Relaxed structures from a DFT study of a neutral Sn atom on Si's site in clean Si(111)-2×2 with adatoms

They can include metastable forms and reference structures, such as a clean host or a free molecule. Learned potentials proposed many of the starting structures, and made any amorphous part.

A slab (H12Si122Sn), relaxed in r2SCAN+rVV10 with the first 36 atoms held:
135
Lattice="13.3149 0 0 6.6575 11.5311 0 0 0 27.5" pbc="T T F"
H 4.438 0 6
H 11.096 0 6
H 1.11 1.922 6
H 7.767 1.922 6
H 4.438 3.844 6
H 11.096 3.844 6
H 7.767 5.766 6
H 14.425 5.766 6
H 4.438 7.687 6
H 11.096 7.687 6
H 7.767 9.609 6
H 14.425 9.609 6
Si 4.438 0 7.49
Si 11.096 0 7.49
Si 1.11 1.922 7.49
Si 7.767 1.922 7.49
Si 4.438 3.844 7.49
Si 11.096 3.844 7.49
Si 7.767 5.766 7.49
Si 14.425 5.766 7.49
Si 4.438 7.687 7.49
Si 11.096 7.687 7.49
Si 7.767 9.609 7.49
Si 14.425 9.609 7.49
Si 0 0 8.275
Si 6.657 0 8.275
Si 3.329 1.922 8.275
Si 9.986 1.922 8.275
Si 6.658 3.844 8.275
Si 13.315 3.844 8.275
Si 3.329 5.766 8.275
Si 9.986 5.766 8.275
Si 6.657 7.687 8.275
Si 13.315 7.687 8.275
Si 9.986 9.609 8.275
Si 16.644 9.609 8.275
Si 13.318 0.009 10.621
Si 3.323 1.922 10.622
Si 9.986 1.922 10.634
Si 13.318 3.836 10.621
Si 6.663 3.851 10.621
Si 3.329 5.766 10.632
Si 9.977 5.764 10.621
Si 6.66 7.683 10.622
Si 13.318 7.693 10.622
Si 9.986 9.609 10.632
Si 16.634 9.611 10.621
Si 13.32 11.524 10.621
Si 2.218 0.002 11.421
Si 8.876 0 11.427
Si 5.552 1.922 11.366
Si 12.206 1.922 11.427
Si 2.218 3.842 11.421
Si 8.876 3.844 11.427
Si 5.55 5.766 11.421
Si 12.203 5.762 11.366
Si 8.875 7.686 11.421
Si 15.533 7.689 11.421
Si 12.207 9.609 11.421
Si 18.861 9.613 11.366
Si 5.555 1.922 13.699
Si 12.202 5.759 13.699
Si 18.859 9.616 13.699
Si 2.215 0.007 13.781
Si 12.212 1.922 13.79
Si 2.215 3.837 13.781
Si 8.873 3.849 13.79
Si 5.556 5.765 13.781
Si 8.872 7.68 13.781
Si 15.53 7.695 13.781
Si 12.214 9.61 13.781
Si 15.531 11.526 13.79
Si 4.453 0.027 14.521
Si 7.744 1.922 14.543
Si 4.453 3.816 14.521
Si 11.107 3.864 14.543
Si 14.393 5.766 14.521
Si 4.454 7.714 14.521
Si 11.112 7.661 14.521
Si 7.736 9.609 14.521
Si 17.765 11.511 14.543
Si 1.11 1.922 14.604
Si 7.767 5.766 14.603
Si 14.424 9.609 14.604
Si 4.474 0.07 16.873
Si 7.698 1.923 16.905
Si 4.475 3.775 16.872
Si 11.129 3.903 16.905
Si 14.346 5.769 16.873
Si 11.137 7.621 16.872
Si 4.479 7.754 16.873
Si 7.689 9.607 16.873
Si 17.787 11.472 16.905
Si 1.11 1.923 16.976
Si 7.766 5.767 16.975
Si 14.423 9.609 16.976
Si 3.329 5.766 17.293
Si 9.986 9.609 17.293
Si 9.986 1.922 17.394
Si 0.008 0.001 17.786
Si 3.323 1.922 17.789
Si 13.323 3.844 17.786
Si 6.654 3.852 17.786
Si 9.981 5.773 17.786
Si 6.659 7.684 17.789
Si 13.317 7.692 17.789
Si 16.638 9.603 17.786
Si 13.311 11.524 17.786
Si 16.641 5.771 19.569
Si 9.983 9.615 19.569
Si 9.983 1.927 19.702
Si 6.57 0.11 20.184
Si 3.482 1.925 20.19
Si 6.569 3.739 20.183
Si 13.264 3.974 20.184
Si 10.121 5.79 20.183
Si 13.235 7.556 20.19
Si 6.579 7.823 20.19
Si 16.779 9.592 20.183
Si 6.605 11.405 20.183
Si 8.897 0.039 20.697
Si 12.162 1.924 20.697
Si 8.895 3.811 20.697
Si 2.286 3.942 20.696
Si 5.429 5.779 20.696
Si 15.581 7.584 20.696
Si 8.924 7.797 20.696
Si 12.086 9.6 20.696
Si 8.943 11.439 20.696
Si 5.557 1.924 21.297
Si 12.199 5.758 21.297
Si 18.856 9.62 21.297
Si 16.642 5.768 21.975
Si 9.985 9.612 21.975
Sn 9.985 1.924 22.404

A slab (H12Si122Sn), relaxed in r2SCAN+rVV10 with the first 36 atoms held:
135
Lattice="13.3149 0 0 6.6575 11.5311 0 0 0 27.5" pbc="T T F"
H 4.438 0 6
H 11.096 0 6
H 1.11 1.922 6
H 7.767 1.922 6
H 4.438 3.844 6
H 11.096 3.844 6
H 7.767 5.766 6
H 14.425 5.766 6
H 4.438 7.687 6
H 11.096 7.687 6
H 7.767 9.609 6
H 14.425 9.609 6
Si 4.438 0 7.49
Si 11.096 0 7.49
Si 1.11 1.922 7.49
Si 7.767 1.922 7.49
Si 4.438 3.844 7.49
Si 11.096 3.844 7.49
Si 7.767 5.766 7.49
Si 14.425 5.766 7.49
Si 4.438 7.687 7.49
Si 11.096 7.687 7.49
Si 7.767 9.609 7.49
Si 14.425 9.609 7.49
Si 0 0 8.275
Si 6.657 0 8.275
Si 3.329 1.922 8.275
Si 9.986 1.922 8.275
Si 6.658 3.844 8.275
Si 13.315 3.844 8.275
Si 3.329 5.766 8.275
Si 9.986 5.766 8.275
Si 6.657 7.687 8.275
Si 13.315 7.687 8.275
Si 9.986 9.609 8.275
Si 16.644 9.609 8.275
Si 0.004 0.009 10.621
Si 3.321 1.922 10.621
Si 9.986 1.922 10.634
Si 13.317 3.836 10.62
Si 6.663 3.851 10.621
Si 3.329 5.766 10.634
Si 9.977 5.765 10.621
Si 6.661 7.682 10.621
Si 13.319 7.694 10.621
Si 9.986 9.609 10.634
Si 16.634 9.61 10.621
Si 13.32 11.525 10.62
Si 2.219 0.002 11.424
Si 8.876 0 11.427
Si 5.55 1.922 11.363
Si 12.206 1.923 11.427
Si 8.876 3.844 11.428
Si 15.531 3.842 11.421
Si 5.551 5.766 11.423
Si 12.204 5.764 11.363
Si 8.875 7.685 11.423
Si 15.533 7.689 11.424
Si 12.209 9.611 11.421
Si 18.862 9.611 11.363
Si 5.552 1.923 13.693
Si 12.202 5.762 13.693
Si 18.861 9.613 13.693
Si 2.216 0.007 13.786
Si 12.211 1.923 13.789
Si 8.874 3.849 13.791
Si 15.525 3.836 13.781
Si 5.558 5.765 13.785
Si 8.872 7.678 13.785
Si 15.53 7.693 13.786
Si 12.217 9.613 13.781
Si 15.531 11.527 13.789
Si 4.457 0.029 14.526
Si 7.737 1.922 14.54
Si 4.449 3.817 14.516
Si 11.11 3.87 14.539
Si 14.39 5.764 14.526
Si 4.455 7.714 14.522
Si 11.114 7.665 14.516
Si 7.735 9.608 14.522
Si 17.767 11.506 14.535
Si 1.108 1.92 14.607
Si 7.769 5.763 14.613
Si 14.427 9.61 14.607
Si 4.481 0.069 16.88
Si 7.683 1.924 16.897
Si 4.465 3.775 16.865
Si 11.136 3.917 16.897
Si 14.343 5.764 16.88
Si 11.142 7.63 16.865
Si 4.479 7.757 16.874
Si 7.686 9.609 16.874
Si 17.78 11.485 16.891
Si 1.106 1.917 16.982
Si 7.768 5.764 16.991
Si 14.431 9.61 16.982
Si 16.642 5.768 17.295
Si 9.984 9.612 17.295
Si 9.971 1.948 17.36
Si 3.32 1.92 17.79
Si 6.637 3.849 17.787
Si 13.32 3.836 17.801
Si 9.992 5.785 17.787
Si 6.66 7.682 17.79
Si 13.321 7.694 17.79
Si 16.646 9.609 17.793
Si 6.656 11.529 17.793
Si 13.319 11.522 17.801
Si 10.092 1.739 19.625
Si 16.601 5.767 19.572
Si 10.006 9.647 19.572
Si 6.605 0.118 20.202
Si 3.454 1.909 20.192
Si 6.406 3.708 20.171
Si 13.239 3.948 20.202
Si 10.229 5.915 20.171
Si 13.263 7.572 20.192
Si 6.592 7.802 20.189
Si 16.813 9.557 20.192
Si 6.619 11.358 20.192
Si 8.959 0.002 20.729
Si 12.163 1.851 20.729
Si 2.268 3.929 20.701
Si 5.388 5.778 20.703
Si 15.587 7.586 20.703
Si 8.946 7.832 20.703
Si 12.107 9.61 20.701
Si 8.938 11.435 20.703
Sn 8.899 3.805 20.882
Si 5.506 1.887 21.328
Si 12.256 5.784 21.328
Si 5.562 9.585 21.321
Si 16.62 5.76 21.979
Si 10.003 9.627 21.979
Si 10.085 1.75 22.056

A slab (H12Si122Sn), relaxed in r2SCAN+rVV10 with the first 36 atoms held:
135
Lattice="13.3149 0 0 6.6575 11.5311 0 0 0 27.5" pbc="T T F"
H 4.438 0 6
H 11.096 0 6
H 1.11 1.922 6
H 7.767 1.922 6
H 4.438 3.844 6
H 11.096 3.844 6
H 7.767 5.766 6
H 14.425 5.766 6
H 4.438 7.687 6
H 11.096 7.687 6
H 7.767 9.609 6
H 14.425 9.609 6
Si 4.438 0 7.49
Si 11.096 0 7.49
Si 1.11 1.922 7.49
Si 7.767 1.922 7.49
Si 4.438 3.844 7.49
Si 11.096 3.844 7.49
Si 7.767 5.766 7.49
Si 14.425 5.766 7.49
Si 4.438 7.687 7.49
Si 11.096 7.687 7.49
Si 7.767 9.609 7.49
Si 14.425 9.609 7.49
Si 0 0 8.275
Si 6.657 0 8.275
Si 3.329 1.922 8.275
Si 9.986 1.922 8.275
Si 6.658 3.844 8.275
Si 13.315 3.844 8.275
Si 3.329 5.766 8.275
Si 9.986 5.766 8.275
Si 6.657 7.687 8.275
Si 13.315 7.687 8.275
Si 9.986 9.609 8.275
Si 16.644 9.609 8.275
Si 0.005 0.008 10.621
Si 3.32 1.922 10.621
Si 9.986 1.922 10.634
Si 13.32 3.837 10.621
Si 6.661 3.851 10.621
Si 3.329 5.766 10.634
Si 9.977 5.765 10.621
Si 6.661 7.68 10.621
Si 13.319 7.696 10.621
Si 9.986 9.609 10.634
Si 16.635 9.61 10.621
Si 13.319 11.524 10.621
Si 2.219 0.002 11.425
Si 8.875 -0.001 11.425
Si 5.548 1.922 11.362
Si 12.208 1.922 11.424
Si 2.219 3.842 11.425
Si 8.875 3.845 11.425
Si 5.55 5.765 11.425
Si 12.205 5.766 11.36
Si 8.875 7.686 11.424
Si 15.533 7.689 11.424
Si 5.548 9.609 11.36
Si 12.207 9.61 11.425
Si 5.548 1.922 13.693
Si 12.205 5.766 13.69
Si 5.548 9.609 13.69
Si 2.216 0.008 13.787
Si 12.214 1.922 13.786
Si 2.216 3.836 13.787
Si 8.871 3.851 13.787
Si 5.556 5.765 13.787
Si 8.872 7.68 13.786
Si 15.53 7.695 13.786
Si 12.214 9.611 13.787
Si 15.529 11.525 13.787
Si 4.455 0.029 14.531
Si 7.734 1.922 14.531
Si 4.455 3.815 14.531
Si 11.111 3.872 14.525
Si 14.393 5.765 14.525
Si 4.455 7.715 14.525
Si 11.112 7.66 14.524
Si 7.735 9.61 14.525
Si 17.769 11.503 14.524
Si 1.109 1.922 14.611
Si 7.767 5.766 14.611
Si 14.425 9.609 14.611
Si 4.478 0.069 16.887
Si 7.687 1.922 16.887
Si 4.478 3.775 16.886
Si 11.134 3.914 16.878
Si 14.345 5.765 16.878
Si 11.137 7.619 16.877
Si 4.479 7.756 16.878
Si 7.687 9.611 16.878
Si 17.792 11.461 16.877
Si 1.109 1.923 16.986
Si 7.767 5.766 16.986
Si 14.424 9.61 16.986
Si 9.987 1.921 17.299
Si 3.328 5.766 17.299
Si 9.986 9.608 17.299
Si 13.314 0.003 17.795
Si 3.323 1.922 17.802
Si 6.66 3.848 17.802
Si 13.314 3.842 17.795
Si 9.984 5.768 17.795
Si 6.659 7.687 17.795
Si 13.317 7.689 17.795
Si 16.641 9.608 17.795
Si 13.317 11.527 17.802
Si 9.989 1.928 19.574
Si 16.638 5.776 19.574
Si 9.981 9.611 19.574
Si 6.627 0.053 20.198
Si 3.389 1.925 20.198
Si 6.625 3.794 20.198
Si 13.215 3.983 20.196
Si 10.154 5.787 20.195
Si 13.243 7.535 20.195
Si 6.587 7.844 20.196
Si 16.812 9.595 20.195
Si 19.87 11.396 20.195
Si 8.959 0.075 20.69
Si 12.092 1.924 20.709
Si 8.957 3.775 20.69
Si 15.555 3.954 20.69
Si 5.442 5.803 20.69
Si 15.588 7.595 20.709
Si 8.932 7.787 20.709
Si 12.1 9.576 20.69
Si 8.896 11.427 20.69
Si 12.204 5.767 21.331
Si 18.862 9.611 21.332
Sn 5.547 1.923 21.682
Si 9.984 1.924 21.977
Si 3.328 5.767 21.977
Si 9.986 9.613 21.978

A slab (H12Si122Sn), relaxed in r2SCAN+rVV10 with the first 36 atoms held:
135
Lattice="13.3149 0 0 6.6575 11.5311 0 0 0 27.5" pbc="T T F"
H 4.438 0 6
H 11.096 0 6
H 1.11 1.922 6
H 7.767 1.922 6
H 4.438 3.844 6
H 11.096 3.844 6
H 7.767 5.766 6
H 14.425 5.766 6
H 4.438 7.687 6
H 11.096 7.687 6
H 7.767 9.609 6
H 14.425 9.609 6
Si 4.438 0 7.49
Si 11.096 0 7.49
Si 1.11 1.922 7.49
Si 7.767 1.922 7.49
Si 4.438 3.844 7.49
Si 11.096 3.844 7.49
Si 7.767 5.766 7.49
Si 14.425 5.766 7.49
Si 4.438 7.687 7.49
Si 11.096 7.687 7.49
Si 7.767 9.609 7.49
Si 14.425 9.609 7.49
Si 0 0 8.275
Si 6.657 0 8.275
Si 3.329 1.922 8.275
Si 9.986 1.922 8.275
Si 6.658 3.844 8.275
Si 13.315 3.844 8.275
Si 3.329 5.766 8.275
Si 9.986 5.766 8.275
Si 6.657 7.687 8.275
Si 13.315 7.687 8.275
Si 9.986 9.609 8.275
Si 16.644 9.609 8.275
Si 0.005 0.007 10.621
Si 3.314 1.922 10.618
Si 9.986 1.922 10.635
Si 13.32 3.837 10.621
Si 6.66 3.852 10.621
Si 3.329 5.766 10.636
Si 9.978 5.767 10.621
Si 6.665 7.675 10.618
Si 13.322 7.7 10.618
Si 9.986 9.609 10.636
Si 16.635 9.608 10.621
Si 13.318 11.523 10.621
Si 2.218 0.001 11.429
Si 5.54 1.922 11.351
Si 12.208 1.922 11.425
Si 2.218 3.843 11.429
Si 8.875 3.846 11.425
Si 5.549 5.765 11.429
Si 12.209 5.772 11.351
Si 8.876 7.686 11.429
Si 15.534 7.689 11.429
Si 5.551 9.603 11.351
Si 12.206 9.61 11.429
Si 15.533 11.529 11.425
Si 5.529 1.922 13.677
Si 12.215 5.782 13.677
Si 5.557 9.593 13.677
Si 2.215 0.006 13.794
Si 12.215 1.922 13.788
Si 2.215 3.838 13.794
Si 8.871 3.853 13.788
Si 5.555 5.765 13.794
Si 8.873 7.681 13.794
Si 15.531 7.694 13.794
Si 12.213 9.61 13.794
Si 15.529 11.522 13.788
Si 4.454 0.028 14.537
Si 7.712 1.922 14.504
Si 4.454 3.816 14.536
Si 11.123 3.892 14.504
Si 14.392 5.766 14.537
Si 4.454 7.715 14.537
Si 11.112 7.66 14.536
Si 7.735 9.609 14.537
Si 17.781 11.483 14.504
Si 1.11 1.922 14.616
Si 7.767 5.766 14.616
Si 14.424 9.609 14.616
Si 4.484 0.07 16.895
Si 7.658 1.922 16.855
Si 4.485 3.775 16.894
Si 11.149 3.938 16.855
Si 14.341 5.76 16.895
Si 11.132 7.613 16.894
Si 17.789 7.763 16.895
Si 7.684 9.616 16.895
Si 17.807 11.437 16.855
Si 1.111 1.923 16.992
Si 9.986 1.922 17.041
Si 7.766 5.768 16.991
Si 14.423 9.609 16.992
Si 3.329 5.766 17.31
Si 9.986 9.609 17.31
Si 13.316 0.014 17.82
Si 3.325 1.922 17.807
Si 13.316 3.831 17.82
Si 6.668 3.852 17.82
Si 9.974 5.76 17.82
Si 6.659 7.685 17.807
Si 13.316 7.691 17.807
Si 16.631 9.615 17.82
Si 13.326 11.524 17.82
Sn 9.983 1.928 19.486
Si 16.641 5.77 19.586
Si 9.984 9.614 19.586
Si 6.577 0.115 20.235
Si 3.476 1.925 20.209
Si 6.576 3.733 20.234
Si 13.256 3.971 20.235
Si 10.123 5.781 20.234
Si 13.239 7.562 20.209
Si 6.583 7.817 20.21
Si 16.781 9.6 20.234
Si 6.597 11.407 20.234
Si 2.284 3.945 20.717
Si 5.428 5.775 20.717
Si 15.585 7.584 20.717
Si 8.929 7.796 20.717
Si 12.085 9.604 20.717
Si 8.941 11.435 20.717
Si 8.884 0.016 20.863
Si 12.188 1.923 20.863
Si 8.882 3.834 20.864
Si 5.541 1.924 21.333
Si 12.207 5.772 21.333
Si 5.55 9.606 21.334
Si 16.643 5.768 21.99
Si 9.985 9.611 21.99
Si 9.985 1.924 22.085

A slab (H12Si122Sn), relaxed in r2SCAN+rVV10 with the first 36 atoms held:
135
Lattice="13.3149 0 0 6.6575 11.5311 0 0 0 27.5" pbc="T T F"
H 4.438 0 6
H 11.096 0 6
H 1.11 1.922 6
H 7.767 1.922 6
H 4.438 3.844 6
H 11.096 3.844 6
H 7.767 5.766 6
H 14.425 5.766 6
H 4.438 7.687 6
H 11.096 7.687 6
H 7.767 9.609 6
H 14.425 9.609 6
Si 4.438 0 7.49
Si 11.096 0 7.49
Si 1.11 1.922 7.49
Si 7.767 1.922 7.49
Si 4.438 3.844 7.49
Si 11.096 3.844 7.49
Si 7.767 5.766 7.49
Si 14.425 5.766 7.49
Si 4.438 7.687 7.49
Si 11.096 7.687 7.49
Si 7.767 9.609 7.49
Si 14.425 9.609 7.49
Si 0 0 8.275
Si 6.657 0 8.275
Si 3.329 1.922 8.275
Si 9.986 1.922 8.275
Si 6.658 3.844 8.275
Si 13.315 3.844 8.275
Si 3.329 5.766 8.275
Si 9.986 5.766 8.275
Si 6.657 7.687 8.275
Si 13.315 7.687 8.275
Si 9.986 9.609 8.275
Si 16.644 9.609 8.275
Si 0.004 0.008 10.622
Si 3.32 1.922 10.621
Si 9.987 1.922 10.635
Si 13.317 3.836 10.619
Si 6.662 3.851 10.622
Si 3.328 5.766 10.635
Si 9.978 5.765 10.621
Si 6.661 7.681 10.62
Si 13.319 7.695 10.622
Si 9.987 9.611 10.633
Si 16.636 9.608 10.619
Si 13.318 11.524 10.621
Si 2.219 0.002 11.426
Si 5.548 1.922 11.365
Si 12.208 1.922 11.427
Si 8.876 3.846 11.426
Si 15.53 3.842 11.419
Si 5.55 5.766 11.426
Si 12.206 5.766 11.363
Si 8.876 7.687 11.419
Si 15.533 7.69 11.427
Si 5.548 9.61 11.363
Si 12.207 9.61 11.426
Si 15.534 11.527 11.419
Si 5.548 1.923 13.697
Si 12.206 5.765 13.694
Si 5.547 9.61 13.694
Si 2.216 0.007 13.789
Si 12.215 1.923 13.79
Si 15.524 3.836 13.777
Si 8.874 3.852 13.789
Si 5.556 5.767 13.789
Si 8.874 7.683 13.777
Si 15.53 7.696 13.79
Si 12.213 9.61 13.789
Si 15.532 11.519 13.777
Si 4.455 0.029 14.533
Si 7.743 1.914 14.519
Si 4.443 3.819 14.519
Si 11.112 3.872 14.532
Si 14.395 5.765 14.528
Si 4.454 7.716 14.532
Si 11.109 7.659 14.524
Si 7.736 9.607 14.525
Si 17.768 11.505 14.527
Si 1.112 1.922 14.612
Si 7.771 5.772 14.606
Si 14.423 9.612 14.612
Si 4.477 0.068 16.889
Si 7.695 1.91 16.87
Si 4.463 3.776 16.87
Si 11.137 3.913 16.887
Si 14.349 5.765 16.882
Si 11.129 7.614 16.878
Si 17.791 7.759 16.887
Si 7.686 9.602 16.878
Si 17.79 11.466 16.882
Si 1.115 1.921 16.988
Si 7.773 5.776 16.98
Si 14.42 9.614 16.988
Si 9.989 1.925 17.323
Si 3.33 5.77 17.323
Si 9.985 9.606 17.303
Si 6.658 3.845 17.712
Si 6.656 0 17.811
Si 3.328 1.921 17.812
Si 13.322 3.84 17.797
Si 9.984 5.762 17.81
Si 6.654 7.684 17.81
Si 13.311 7.69 17.784
Si 16.636 9.614 17.797
Si 6.661 11.53 17.784
Si 10.022 1.922 19.604
Si 16.617 5.8 19.604
Si 9.967 9.585 19.578
Si 6.566 0.09 20.225
Si 3.45 1.891 20.225
Si 13.251 3.969 20.198
Si 10.178 5.781 20.214
Si 13.224 7.555 20.179
Si 6.571 7.862 20.215
Si 16.782 9.62 20.197
Si 6.583 11.389 20.18
Sn 6.553 3.669 20.334
Si 8.936 0.105 20.714
Si 12.148 1.898 20.697
Si 15.592 3.949 20.714
Si 15.539 7.63 20.698
Si 8.922 7.771 20.73
Si 12.08 9.574 20.695
Si 8.905 11.409 20.695
Si 9.094 3.741 20.818
Si 5.345 5.904 20.818
Si 12.24 5.77 21.331
Si 18.847 9.643 21.331
Si 5.417 1.699 21.502
Si 10.094 1.873 22.013
Si 16.544 5.837 22.013
Si 9.982 9.606 21.982

A slab (H12Si122Sn), relaxed in r2SCAN+rVV10 with the first 36 atoms held:
135
Lattice="13.3149 0 0 6.6575 11.5311 0 0 0 27.5" pbc="T T F"
H 4.438 0 6
H 11.096 0 6
H 1.11 1.922 6
H 7.767 1.922 6
H 4.438 3.844 6
H 11.096 3.844 6
H 7.767 5.766 6
H 14.425 5.766 6
H 4.438 7.687 6
H 11.096 7.687 6
H 7.767 9.609 6
H 14.425 9.609 6
Si 4.438 0 7.49
Si 11.096 0 7.49
Si 1.11 1.922 7.49
Si 7.767 1.922 7.49
Si 4.438 3.844 7.49
Si 11.096 3.844 7.49
Si 7.767 5.766 7.49
Si 14.425 5.766 7.49
Si 4.438 7.687 7.49
Si 11.096 7.687 7.49
Si 7.767 9.609 7.49
Si 14.425 9.609 7.49
Si 0 0 8.275
Si 6.657 0 8.275
Si 3.329 1.922 8.275
Si 9.986 1.922 8.275
Si 6.658 3.844 8.275
Si 13.315 3.844 8.275
Si 3.329 5.766 8.275
Si 9.986 5.766 8.275
Si 6.657 7.687 8.275
Si 13.315 7.687 8.275
Si 9.986 9.609 8.275
Si 16.644 9.609 8.275
Si 0.004 0.008 10.622
Si 3.312 1.922 10.617
Si 9.986 1.922 10.637
Si 13.318 3.836 10.622
Si 6.662 3.851 10.622
Si 3.329 5.766 10.635
Si 9.978 5.765 10.622
Si 6.666 7.673 10.617
Si 13.323 7.702 10.617
Si 9.986 9.609 10.635
Si 16.635 9.61 10.622
Si 13.319 11.524 10.622
Si 5.538 1.922 11.347
Si 12.21 5.774 11.347
Si 5.553 9.601 11.347
Si 2.217 0 11.428
Si 8.876 0 11.433
Si 12.206 1.922 11.433
Si 8.876 3.844 11.433
Si 15.532 3.843 11.428
Si 5.549 5.764 11.428
Si 8.877 7.685 11.428
Si 15.535 7.69 11.428
Si 12.207 9.611 11.428
Si 5.527 1.922 13.67
Si 12.216 5.783 13.67
Si 5.558 9.592 13.67
Si 2.214 0.005 13.791
Si 12.214 1.922 13.8
Si 15.529 3.839 13.791
Si 8.872 3.852 13.8
Si 5.555 5.764 13.791
Si 8.875 7.681 13.791
Si 15.532 7.695 13.791
Si 12.212 9.611 13.791
Si 15.53 11.524 13.8
Si 4.452 0.029 14.534
Si 7.703 1.922 14.513
Si 4.452 3.815 14.534
Si 11.128 3.899 14.513
Si 14.393 5.768 14.534
Si 4.456 7.714 14.534
Si 11.114 7.661 14.534
Si 7.735 9.607 14.534
Si 17.785 11.476 14.512
Si 1.112 1.922 14.614
Si 7.766 5.768 14.614
Si 14.423 9.607 14.614
Si 4.455 0.065 16.892
Si 7.498 1.923 16.855
Si 4.455 3.78 16.892
Si 11.23 4.077 16.855
Si 14.36 5.783 16.892
Si 11.142 7.641 16.892
Si 4.485 7.735 16.892
Si 7.702 9.593 16.892
Si 17.888 11.298 16.854
Si 14.419 1.923 16.988
Si 7.769 5.762 16.989
Si 14.427 9.614 16.988
Sn 9.986 1.922 17.211
Si 3.328 5.766 17.311
Si 9.986 9.609 17.311
Si 3.316 1.923 17.809
Si 6.62 3.873 17.82
Si 13.358 3.862 17.82
Si 9.979 5.813 17.82
Si 6.663 7.677 17.809
Si 13.321 7.699 17.809
Si 16.637 9.563 17.82
Si 6.701 11.514 17.82
Si 13.277 11.503 17.82
Si 16.641 5.771 19.589
Si 9.983 9.615 19.589
Si 9.983 1.928 19.706
Si 6.584 0.13 20.224
Si 3.472 1.925 20.211
Si 6.583 3.718 20.224
Si 13.239 3.972 20.224
Si 10.132 5.768 20.224
Si 13.24 7.565 20.211
Si 6.585 7.814 20.211
Si 16.79 9.614 20.224
Si 19.895 11.407 20.224
Si 15.588 3.943 20.722
Si 5.435 5.767 20.722
Si 15.588 7.595 20.722
Si 8.932 7.786 20.722
Si 12.092 9.612 20.722
Si 8.93 11.438 20.722
Si 8.93 0.096 20.77
Si 12.096 1.924 20.77
Si 8.928 3.754 20.771
Si 5.54 1.924 21.336
Si 12.208 5.773 21.336
Si 5.55 9.605 21.336
Si 16.642 5.768 21.996
Si 9.985 9.612 21.996
Si 9.985 1.924 22.106

A slab (H12Si122Sn), relaxed in r2SCAN+rVV10 with the first 36 atoms held:
135
Lattice="13.3149 0 0 6.6575 11.5311 0 0 0 27.5" pbc="T T F"
H 4.438 0 6
H 11.096 0 6
H 1.11 1.922 6
H 7.767 1.922 6
H 4.438 3.844 6
H 11.096 3.844 6
H 7.767 5.766 6
H 14.425 5.766 6
H 4.438 7.687 6
H 11.096 7.687 6
H 7.767 9.609 6
H 14.425 9.609 6
Si 4.438 0 7.49
Si 11.096 0 7.49
Si 1.11 1.922 7.49
Si 7.767 1.922 7.49
Si 4.438 3.844 7.49
Si 11.096 3.844 7.49
Si 7.767 5.766 7.49
Si 14.425 5.766 7.49
Si 4.438 7.687 7.49
Si 11.096 7.687 7.49
Si 7.767 9.609 7.49
Si 14.425 9.609 7.49
Si 0 0 8.275
Si 6.657 0 8.275
Si 3.329 1.922 8.275
Si 9.986 1.922 8.275
Si 6.658 3.844 8.275
Si 13.315 3.844 8.275
Si 3.329 5.766 8.275
Si 9.986 5.766 8.275
Si 6.657 7.687 8.275
Si 13.315 7.687 8.275
Si 9.986 9.609 8.275
Si 16.644 9.609 8.275
Si 0.005 0.008 10.622
Si 3.32 1.923 10.622
Si 9.986 1.921 10.635
Si 13.313 3.836 10.618
Si 6.661 3.851 10.623
Si 3.328 5.765 10.635
Si 9.977 5.766 10.621
Si 6.662 7.68 10.621
Si 13.319 7.695 10.622
Si 9.989 9.615 10.631
Si 16.638 9.604 10.618
Si 13.319 11.525 10.622
Si 2.219 0.003 11.427
Si 5.548 1.922 11.369
Si 12.206 1.921 11.427
Si 8.875 3.845 11.429
Si 15.525 3.842 11.415
Si 5.55 5.765 11.429
Si 12.204 5.766 11.364
Si 8.879 7.693 11.414
Si 15.533 7.688 11.427
Si 5.549 9.609 11.364
Si 12.208 9.611 11.427
Si 15.537 11.523 11.415
Si 5.548 1.922 13.702
Si 12.205 5.766 13.695
Si 5.549 9.609 13.695
Si 2.216 0.009 13.79
Si 12.213 1.92 13.79
Si 15.518 3.837 13.772
Si 8.875 3.85 13.794
Si 5.554 5.768 13.794
Si 8.879 7.692 13.769
Si 15.529 7.694 13.79
Si 12.214 9.611 13.79
Si 15.536 11.514 13.772
Si 4.454 0.028 14.538
Si 7.747 1.906 14.513
Si 4.435 3.818 14.513
Si 11.114 3.871 14.533
Si 14.391 5.765 14.533
Si 11.112 7.662 14.529
Si 17.767 7.717 14.533
Si 7.737 9.611 14.529
Si 17.77 11.502 14.533
Si 1.109 1.922 14.613
Si 7.777 5.783 14.59
Si 14.425 9.609 14.613
Si 4.481 0.076 16.895
Si 7.761 1.798 16.853
Si 4.333 3.777 16.853
Si 11.132 3.913 16.888
Si 14.317 5.772 16.89
Si 7.845 5.902 16.946
Si 11.153 7.637 16.884
Si 4.479 7.754 16.887
Si 7.694 9.635 16.885
Si 17.812 11.442 16.89
Si 14.402 1.917 16.99
Si 14.43 9.588 16.99
Si 10.031 1.897 17.328
Si 16.6 5.792 17.328
Si 9.99 9.617 17.31
Si 0.004 0.003 17.8
Si 3.287 1.907 17.815
Si 13.311 3.839 17.803
Si 10.016 5.791 17.806
Si 6.664 7.727 17.806
Si 13.315 7.693 17.801
Si 16.64 9.603 17.803
Si 13.322 11.488 17.815
Sn 6.666 3.859 17.896
Si 9.939 1.925 19.608
Si 3.347 5.732 19.609
Si 9.975 9.6 19.588
Si 6.583 0.113 20.228
Si 3.461 1.917 20.228
Si 13.231 3.962 20.204
Si 10.125 5.761 20.213
Si 13.232 7.548 20.197
Si 6.58 7.806 20.214
Si 16.786 9.599 20.203
Si 19.887 11.393 20.197
Si 6.573 3.704 20.491
Si 8.932 0.084 20.731
Si 12.091 1.909 20.713
Si 15.575 3.936 20.731
Si 15.576 7.586 20.714
Si 8.925 7.776 20.722
Si 12.087 9.595 20.716
Si 8.919 11.425 20.717
Si 8.942 3.74 20.797
Si 5.42 5.773 20.798
Si 12.201 5.757 21.329
Si 18.855 9.603 21.329
Si 5.495 1.834 21.417
Si 10.035 1.892 22.022
Si 16.589 5.796 22.022
Si 9.98 9.603 21.995
